Relaxed crystal structures

Y2NbS5 (R-3m), relaxed in r2SCAN+rVV10:
{"group": "R-3m", "cell": {"a": 3.794, "c": 48.19}, "sites": [["Y", "6c", 0, 0, 0.1285], ["Nb", "3a", 0, 0, 0], ["S", "3b", 0, 0, 0.5], ["S", "6c", 0, 0, 0.233], ["S", "6c", 0, 0, 0.306]]}

Y2NbS5 (Pnma), relaxed in r2SCAN+rVV10:
{"group": "Pnma", "cell": {"a": 11.5, "b": 7.645, "c": 7.127}, "sites": [["Y", "8d", 0.1784, 0.9968, 0.0254], ["Nb", "4c", -0.0009, 0.25, 0.5788], ["S", "8d", 0.4082, 0.0324, 0.1568], ["S", "4c", 0.1784, 0.25, 0.3332], ["S", "4c", 0.5016, 0.25, 0.5566], ["S", "4c", 0.2916, 0.25, 0.8144]]}

Y2NbS5 (Pnnm), relaxed in r2SCAN+rVV10:
{"group": "Pnnm", "cell": {"a": 11.046, "b": 7.865, "c": 7.351}, "sites": [["Nb", "4e", 0, 0, 0.2164], ["Y", "4g", 0.3269, 0.0169, 0], ["Y", "4g", 0.3135, 0.0336, 0.5], ["S", "4f", 0, 0.5, 0.2441], ["S", "8h", 0.1894, -0.1722, 0.2466], ["S", "4g", 0.0951, 0.1852, 0], ["S", "4g", 0.081, 0.1615, 0.5]]}

Y2NbS5 (P-3), relaxed in r2SCAN+rVV10:
{"group": "P-3", "cell": {"a": 6.775, "c": 37.468}, "sites": [["Y", "2d", "1/3", "2/3", 0.008], ["Y", "2c", 0, 0, 0.0754], ["Y", "2d", "2/3", "1/3", 0.0915], ["Y", "2d", "1/3", "2/3", 0.1587], ["Y", "2c", 0, 0, 0.175], ["Y", "2d", "2/3", "1/3", 0.246], ["Y", "2d", "1/3", "2/3", 0.2568], ["Y", "2c", 0, 0, 0.3195], ["S", "6g", 0.3638, 0.3336, 0.0417], ["S", "6g", 0.3025, -0.0005, 0.1249], ["S", "6g", 0.0235, 0.6597, 0.2076], ["S", "6g", 0.9799, 0.3386, 0.2916], ["S", "2d", "2/3", "1/3", 0.3781], ["S", "6g", 0.1678, 0.3312, 0.3788], ["Nb", "2c", 0, 0, 0.4209], ["Nb", "6g", 0.5025, 0.0061, 0.4199], ["S", "2d", "2/3", "1/3", 0.4613], ["S", "6g", 0.1682, 0.3352, 0.4608]]}

Y2NbS5 (P-1), relaxed in r2SCAN+rVV10:
{"group": "P-1", "cell": {"a": 5.776, "b": 10.696, "c": 10.807, "alpha": 93.76, "beta": 83.74, "gamma": 90.59}, "sites": [["Y", "2i", 0.0296, 0.1124, 0.3329], ["Y", "2i", 0.0337, 0.6147, 0.3378], ["Y", "2i", 0.5671, 0.3634, 0.3371], ["Y", "2i", 0.4955, 0.8669, 0.334], ["Nb", "2i", 0.0434, 0.3232, -0.0061], ["Nb", "2i", 0.4646, 0.1793, 0.0088], ["S", "2i", 0.0258, 0.3683, 0.403], ["S", "2i", 0.0138, 0.869, 0.4048], ["S", "2i", 0.5208, 0.1185, 0.4043], ["S", "2i", 0.5174, 0.6192, 0.399], ["S", "2i", 0.3214, 0.0089, 0.1352], ["S", "2i", 0.3237, 0.3547, 0.1373], ["S", "2i", 0.3083, 0.6921, 0.137], ["S", "2i", 0.8064, 0.1994, 0.1443], ["S", "2i", 0.8237, 0.5091, 0.1358], ["S", "2i", 0.821, 0.8574, 0.1338]]}

Y2NbS5 (P-1), relaxed in r2SCAN+rVV10:
{"group": "P-1", "cell": {"a": 5.633, "b": 8.72, "c": 36.296, "alpha": 90.3, "beta": 93.2, "gamma": 71.09}, "sites": [["Y", "2i", 0.2753, -0.0035, 0.0656], ["Y", "2i", 0.6112, 0.3197, 0.0588], ["Y", "2i", 0.9309, 0.6767, 0.0533], ["Y", "2i", 0.1502, 0.3094, 0.1497], ["Y", "2i", 0.4768, 0.6539, 0.1482], ["Y", "2i", 0.3304, -0.0086, 0.2218], ["Y", "2i", 1.0088, 0.6436, 0.2234], ["Y", "2i", 0.8548, -0.0181, 0.3094], ["Y", "2i", 0.2075, 0.3048, 0.3083], ["Y", "2i", 0.5722, 0.6252, 0.3154], ["Nb", "2i", 0.4662, 0.0054, 0.4175], ["Nb", "2i", 0.2718, 0.4057, 0.417], ["Nb", "2i", 0.069, 0.8051, 0.4176], ["Nb", "2i", 0.8652, 0.208, 0.4169], ["Nb", "2i", 0.6773, 0.6054, 0.4176], ["S", "2i", 0.9368, 0.1248, 0.0008], ["S", "2i", 0.7467, 0.5, 0], ["S", "2i", 0.5611, 0.8752, -0.0008], ["S", "2i", 0.7851, -0.012, 0.0812], ["S", "2i", 0.1128, 0.3292, 0.0762], ["S", "2i", 0.4436, 0.6672, 0.0752], ["S", "2i", 0.3094, -0.0142, 0.1472], ["S", "2i", 0.6327, 0.3352, 0.1389], ["S", "2i", 0.9833, 0.641, 0.1487], ["S", "2i", 0.8476, -0.0348, 0.2322], ["S", "2i", 0.1712, 0.3141, 0.2256], ["S", "2i", 0.5015, 0.6585, 0.2244], ["S", "2i", 0.3649, -0.0292, 0.2957], ["S", "2i", 0.6962, 0.3107, 0.2927], ["S", "2i", 0.045, 0.6358, 0.2969], ["S", "2i", 0.1142, 0.0104, 0.3738], ["S", "2i", 0.9219, 0.4088, 0.3718], ["S", "2i", 0.718, 0.8116, 0.372], ["S", "2i", 0.5173, 0.2023, 0.3722], ["S", "2i", 0.326, 0.6089, 0.3748], ["S", "2i", 0.1483, 0.0048, 0.4601], ["S", "2i", 0.9546, 0.4026, 0.46], ["S", "2i", 0.7515, 0.8035, 0.4604], ["S", "2i", 0.5514, 0.2027, 0.4599], ["S", "2i", 0.3556, 0.6022, 0.4603]]}

Y3Nb5S13 (C2/m), no spin, relaxed in r2SCAN+rVV10:
{"group": "C2/m", "cell": {"a": 5.735, "b": 16.582, "c": 17.102, "beta": 96.47}, "sites": [["Y", "4i", 0.2373, 0, 0.3974], ["Y", "8j", 0.1987, 0.332, 0.3987], ["Nb", "4i", 0.4377, 0, 0.8256], ["Nb", "8j", 0.0558, 0.3002, 0.1759], ["Nb", "8j", 0.0602, 0.1009, 0.1757], ["S", "4i", 0.0765, 0, 0.7331], ["S", "4i", 0.1345, 0, 0.9153], ["S", "4i", 0.2688, 0, 0.5611], ["S", "8j", 0.0746, 0.4031, 0.729], ["S", "8j", 0.0808, 0.2009, 0.7308], ["S", "8j", 0.1381, 0.4, 0.915], ["S", "8j", 0.14, 0.2004, 0.9147], ["S", "8j", 0.2271, 0.1668, 0.4378]]}

Y2NbS5 (Pnma), no spin, relaxed in r2SCAN+rVV10:
{"group": "Pnma", "cell": {"a": 11.488, "b": 7.625, "c": 7.113}, "sites": [["Y", "8d", 0.1776, 0.0032, 0.029], ["Nb", "4c", 0.4982, 0.25, 0.0797], ["S", "4c", 0.2072, 0.25, 0.3187], ["S", "4c", 0.3214, 0.25, 0.835], ["S", "4c", 0.4991, 0.25, 0.4432], ["S", "8d", 0.0914, 0.0324, 0.6587]]}

Y2NbS5 (P1), relaxed in r2SCAN+rVV10:
{"group": "P1", "cell": {"a": 8.698, "b": 8.668, "c": 18.99, "alpha": 91.35, "beta": 94.89, "gamma": 93.72}, "sites": [["Y", "1a", 0.1, 0.2, 0.11], ["Y", "1a", 0.4862, 0.0017, 0.1036], ["Y", "1a", 0.8827, 0.8008, 0.1079], ["Y", "1a", 0.2845, 0.5931, 0.0956], ["Y", "1a", 0.6899, 0.3962, 0.0955], ["Y", "1a", 0.3527, 0.2718, 0.8802], ["Y", "1a", 0.7508, 0.0881, 0.8676], ["Y", "1a", 0.1414, 0.8746, 0.8665], ["Y", "1a", 0.5439, 0.6927, 0.8812], ["Y", "1a", -0.0521, 0.4815, 0.8773], ["Y", "1a", 0.2337, 0.9308, 0.2835], ["Y", "1a", 0.6128, 0.6753, 0.2849], ["Y", "1a", 0.0292, 0.515, 0.2827], ["Y", "1a", 0.0132, 0.183, 0.686], ["Y", "1a", 0.4144, -0.0448, 0.684], ["Y", "1a", 0.8097, 0.7742, 0.6884], ["Y", "1a", 0.2146, 0.5688, 0.6897], ["Y", "1a", 0.6109, 0.362, 0.6898], ["Nb", "1a", 0.8104, 0.116, 0.2779], ["Nb", "1a", 0.1483, 0.163, 0.4867], ["Nb", "1a", 0.5266, 0.2851, 0.4821], ["Nb", "1a", 0.8976, 0.412, 0.4846], ["Nb", "1a", 0.2764, 0.5383, 0.486], ["Nb", "1a", 0.6475, 0.6578, 0.4858], ["Nb", "1a", 0.0205, 0.791, 0.484], ["Nb", "1a", 0.3969, 0.9097, 0.4851], ["Nb", "1a", 0.7707, 0.0366, 0.4852], ["S", "1a", 0.4678, 0.489, -0.0142], ["S", "1a", 0.2456, 0.048, -0.015], ["S", "1a", 0.3326, 0.8194, -0.013], ["S", "1a", 0.9151, 0.2704, -0.0139], ["S", "1a", 0.1528, 0.3572, -0.0146], ["S", "1a", 0.6912, 0.931, -0.0121], ["S", "1a", 0.6051, 0.1596, -0.0124], ["S", "1a", 0.0228, 0.7068, -0.0142], ["S", "1a", 0.7842, 0.6205, -0.0138], ["S", "1a", 0.3998, 0.2964, 0.1373], ["S", "1a", 0.7967, 0.0997, 0.1419], ["S", "1a", 0.189, 0.9077, 0.1387], ["S", "1a", 0.5933, 0.6922, 0.1369], ["S", "1a", -0.0042, 0.5023, 0.137], ["S", "1a", 0.0429, 0.1747, 0.832], ["S", "1a", 0.4406, -0.0214, 0.8322], ["S", "1a", 0.8349, 0.7853, 0.8339], ["S", "1a", 0.2384, 0.5783, 0.8365], ["S", "1a", 0.6422, 0.3801, 0.8372], ["S", "1a", 0.0853, 0.201, 0.2549], ["S", "1a", 0.5401, -0.0052, 0.2509], ["S", "1a", 0.9085, 0.8157, 0.2534], ["S", "1a", 0.3061, 0.6305, 0.2448], ["S", "1a", 0.7321, 0.3852, 0.2481], ["S", "1a", 0.3207, 0.2717, 0.7252], ["S", "1a", 0.719, 0.073, 0.7198], ["S", "1a", 0.1178, 0.8705, 0.7195], ["S", "1a", 0.52, 0.6692, 0.7253], ["S", "1a", -0.0836, 0.4747, 0.7244], ["S", "1a", -0.0332, 0.004, 0.3996], ["S", "1a", 0.3409, 0.1162, 0.4017], ["S", "1a", 0.7224, 0.2365, 0.399], ["S", "1a", 0.0984, 0.3691, 0.4057], ["S", "1a", 0.4691, 0.4924, 0.4003], ["S", "1a", 0.8442, 0.6173, 0.3997], ["S", "1a", 0.2123, 0.7413, 0.4013], ["S", "1a", 0.592, 0.8625, 0.404], ["S", "1a", -0.0059, 0.0008, 0.5679], ["S", "1a", 0.3798, 0.1288, 0.5675], ["S", "1a", 0.7536, 0.2558, 0.5692], ["S", "1a", 0.1198, 0.3776, 0.5717], ["S", "1a", 0.5016, 0.4968, 0.568], ["S", "1a", 0.8784, 0.6296, 0.567], ["S", "1a", 0.2479, 0.7539, 0.5703], ["S", "1a", 0.6237, 0.8744, 0.5706]]}

Y2NbS5 (C2/c), relaxed in r2SCAN+rVV10:
{"group": "C2/c", "cell": {"a": 15.102, "b": 6.264, "c": 7.033, "beta": 96.23}, "sites": [["Y", "8f", 0.4027, 0.7137, 0.9315], ["Nb", "4c", 0.25, 0.25, 0], ["S", "8f", 0.4039, 0.1238, 0.0684], ["S", "8f", 0.2844, 0.4184, 0.6907], ["S", "4e", 0, 0.0757, 0.25]]}

Y2NbS5 (P1), relaxed in r2SCAN+rVV10:
{"group": "P1", "cell": {"a": 8.7, "b": 8.678, "c": 19.194, "alpha": 92.16, "beta": 98.21, "gamma": 93.54}, "sites": [["Y", "1a", 0.1, 0.2, 0.107], ["Y", "1a", 0.49, 0.0029, 0.1002], ["Y", "1a", 0.8837, 0.8085, 0.106], ["Y", "1a", 0.2793, 0.6014, 0.093], ["Y", "1a", 0.6957, 0.4054, 0.0923], ["Y", "1a", 0.3228, 0.2748, 0.8781], ["Y", "1a", 0.7119, 0.0873, 0.8642], ["Y", "1a", 0.1091, 0.8722, 0.8669], ["Y", "1a", 0.5181, 0.6815, 0.8771], ["Y", "1a", 0.9116, 0.4769, 0.8735], ["Y", "1a", 0.2482, 0.9296, 0.2858], ["Y", "1a", 0.6487, 0.7135, 0.2847], ["Y", "1a", 0.0462, 0.5275, 0.2845], ["Y", "1a", -0.0486, 0.1567, 0.6941], ["Y", "1a", 0.3653, 0.9837, 0.6935], ["Y", "1a", 0.7472, 0.7266, 0.6898], ["Y", "1a", 0.1693, 0.5579, 0.6984], ["Y", "1a", 0.4573, 0.3118, 0.2845], ["Nb", "1a", 0.8471, 0.1201, 0.2812], ["Nb", "1a", 0.202, 0.1878, 0.4856], ["Nb", "1a", 0.5768, 0.3076, 0.485], ["Nb", "1a", 0.9486, 0.4339, 0.4842], ["Nb", "1a", 0.3283, 0.5621, 0.4866], ["Nb", "1a", 0.7021, 0.6796, 0.4852], ["Nb", "1a", 0.0705, 0.815, 0.4841], ["Nb", "1a", 0.4468, 0.9336, 0.4851], ["Nb", "1a", 0.8253, 0.0571, 0.4845], ["S", "1a", 0.4535, 0.492, 0.9898], ["S", "1a", 0.2306, 0.0501, 0.9901], ["S", "1a", 0.3175, 0.8218, 0.9897], ["S", "1a", 0.8996, 0.2773, 0.9905], ["S", "1a", 0.1381, 0.3606, 0.99], ["S", "1a", 0.6804, 0.9357, 0.9906], ["S", "1a", 0.5924, 0.1627, 0.9915], ["S", "1a", 0.0078, 0.7065, 0.9885], ["S", "1a", 0.769, 0.6244, 0.9892], ["S", "1a", 0.4067, 0.3041, 0.1392], ["S", "1a", 0.8087, 0.1092, 0.146], ["S", "1a", 0.1988, 0.9076, 0.1425], ["S", "1a", 0.5977, 0.7079, 0.1386], ["S", "1a", 1.0014, 0.5106, 0.1407], ["S", "1a", 0.0051, 0.1669, 0.8396], ["S", "1a", 0.4026, 0.9794, 0.8387], ["S", "1a", 0.8028, 0.7719, 0.8359], ["S", "1a", 0.2066, 0.575, 0.8433], ["S", "1a", 0.6067, 0.3763, 0.841], ["S", "1a", 0.1313, 0.2186, 0.2544], ["S", "1a", 0.5486, 0.0182, 0.2515], ["S", "1a", 0.9325, 0.83, 0.2534], ["S", "1a", 0.3364, 0.6168, 0.2479], ["S", "1a", 0.7421, 0.4095, 0.248], ["S", "1a", 0.2558, 0.2626, 0.7272], ["S", "1a", 0.6756, 0.0412, 0.7215], ["S", "1a", 0.0659, 0.8587, 0.72], ["S", "1a", 0.4603, 0.6847, 0.7277], ["S", "1a", 0.882, 0.4578, 0.7251], ["S", "1a", 1.0111, 0.0227, 0.3995], ["S", "1a", 0.3824, 0.1363, 0.4007], ["S", "1a", 0.7625, 0.2557, 0.3985], ["S", "1a", 0.1395, 0.3902, 0.4054], ["S", "1a", 0.511, 0.5115, 0.4018], ["S", "1a", 0.8861, 0.6378, 0.3998], ["S", "1a", 0.2523, 0.7584, 0.4019], ["S", "1a", 0.6333, 0.8825, 0.4046], ["S", "1a", 1.0646, 0.0343, 0.5681], ["S", "1a", 0.4372, 0.1531, 0.5686], ["S", "1a", 0.8122, 0.2765, 0.566], ["S", "1a", 0.1879, 0.407, 0.5677], ["S", "1a", 0.5652, 0.5276, 0.5691], ["S", "1a", 0.9402, 0.6533, 0.5682], ["S", "1a", 0.3058, 0.7817, 0.5681], ["S", "1a", 0.6863, 0.8992, 0.5667]]}

Y2TiS5 (Pnma), no spin, relaxed in r2SCAN+rVV10:
{"group": "Pnma", "cell": {"a": 11.256, "b": 7.62, "c": 7.133}, "sites": [["Y", "8d", 0.1774, 0.9977, 0.0327], ["Ti", "4c", 0.0066, 0.25, 0.5771], ["S", "8d", 0.4161, 0.0333, 0.1621], ["S", "4c", 0.1823, 0.25, 0.341], ["S", "4c", 0.5051, 0.25, 0.5567], ["S", "4c", 0.2966, 0.25, 0.8226]]}

Y2TiS5 (P1), no spin, relaxed in r2SCAN+rVV10:
{"group": "P1", "cell": {"a": 8.693, "b": 8.717, "c": 18.798, "alpha": 90.96, "beta": 90.85, "gamma": 93.53}, "sites": [["Y", "1a", 0.1, 0.2, 0.11], ["Y", "1a", 0.4867, 0.0024, 0.103], ["Y", "1a", 0.8883, 0.7964, 0.1108], ["Y", "1a", 0.288, 0.5921, 0.0962], ["Y", "1a", 0.6928, 0.3974, 0.0906], ["Y", "1a", 0.3877, 0.2785, 0.8789], ["Y", "1a", 0.7877, 0.0946, 0.865], ["Y", "1a", 0.178, 0.8807, 0.8656], ["Y", "1a", 0.5793, 0.6976, 0.8788], ["Y", "1a", -0.0163, 0.4882, 0.8754], ["Y", "1a", 0.1962, 0.9224, 0.2905], ["Y", "1a", 0.5966, 0.6833, 0.2837], ["Y", "1a", 0.0167, 0.5042, 0.2856], ["Y", "1a", 0.0826, 0.1749, 0.6855], ["Y", "1a", 0.4755, -0.0248, 0.6863], ["Y", "1a", 0.8709, 0.7907, 0.6829], ["Y", "1a", 0.2783, 0.5642, 0.6857], ["Y", "1a", 0.6795, 0.3907, 0.6848], ["Ti", "1a", 0.7614, 0.1521, 0.265], ["Ti", "1a", 0.1488, 0.1441, 0.4871], ["Ti", "1a", 0.5232, 0.2673, 0.4784], ["Ti", "1a", 0.9035, 0.3888, 0.4842], ["Ti", "1a", 0.2819, 0.5195, 0.4847], ["Ti", "1a", 0.6455, 0.6405, 0.4863], ["Ti", "1a", 0.0229, 0.7652, 0.4896], ["Ti", "1a", 0.4003, 0.891, 0.4849], ["Ti", "1a", 0.7794, 0.0197, 0.4826], ["S", "1a", 0.4862, 0.4933, -0.0152], ["S", "1a", 0.2622, 0.05, -0.014], ["S", "1a", 0.3496, 0.8231, -0.0121], ["S", "1a", 0.9327, 0.2746, -0.0149], ["S", "1a", 0.1707, 0.3602, -0.0148], ["S", "1a", 0.7092, 0.9351, -0.0138], ["S", "1a", 0.6214, 0.1621, -0.0145], ["S", "1a", 0.043, 0.7104, -0.0141], ["S", "1a", 0.8043, 0.6267, -0.0142], ["S", "1a", 0.3953, 0.2968, 0.1368], ["S", "1a", 0.7903, 0.0998, 0.1378], ["S", "1a", 0.1865, 0.91, 0.1428], ["S", "1a", 0.5913, 0.6958, 0.1355], ["S", "1a", -0.0063, 0.4961, 0.1376], ["S", "1a", 0.0865, 0.1803, 0.832], ["S", "1a", 0.4817, -0.0146, 0.8331], ["S", "1a", 0.8769, 0.7928, 0.8309], ["S", "1a", 0.2806, 0.5854, 0.8351], ["S", "1a", 0.6838, 0.3882, 0.8347], ["S", "1a", 0.0387, 0.1899, 0.2588], ["S", "1a", 0.5264, -0.0045, 0.2534], ["S", "1a", 0.8983, 0.7887, 0.2559], ["S", "1a", 0.293, 0.6276, 0.2459], ["S", "1a", 0.7042, 0.3966, 0.2458], ["S", "1a", 0.3833, 0.2791, 0.7234], ["S", "1a", 0.776, 0.0874, 0.7171], ["S", "1a", 0.1775, 0.879, 0.718], ["S", "1a", 0.5749, 0.6816, 0.7229], ["S", "1a", -0.0206, 0.4812, 0.7239], ["S", "1a", -0.0088, -0.0275, 0.409], ["S", "1a", 0.3502, 0.0969, 0.4038], ["S", "1a", 0.7366, 0.2185, 0.3979], ["S", "1a", 0.1151, 0.3548, 0.4082], ["S", "1a", 0.4852, 0.4804, 0.4021], ["S", "1a", 0.856, 0.5986, 0.4071], ["S", "1a", 0.2255, 0.7261, 0.407], ["S", "1a", 0.6095, 0.8489, 0.4079], ["S", "1a", -0.0157, -0.0188, 0.5697], ["S", "1a", 0.3655, 0.1041, 0.564], ["S", "1a", 0.7352, 0.232, 0.5589], ["S", "1a", 0.1183, 0.3595, 0.5688], ["S", "1a", 0.4899, 0.4767, 0.5671], ["S", "1a", 0.8553, 0.5974, 0.5676], ["S", "1a", 0.2426, 0.7285, 0.5654], ["S", "1a", 0.6202, 0.8611, 0.5666]]}
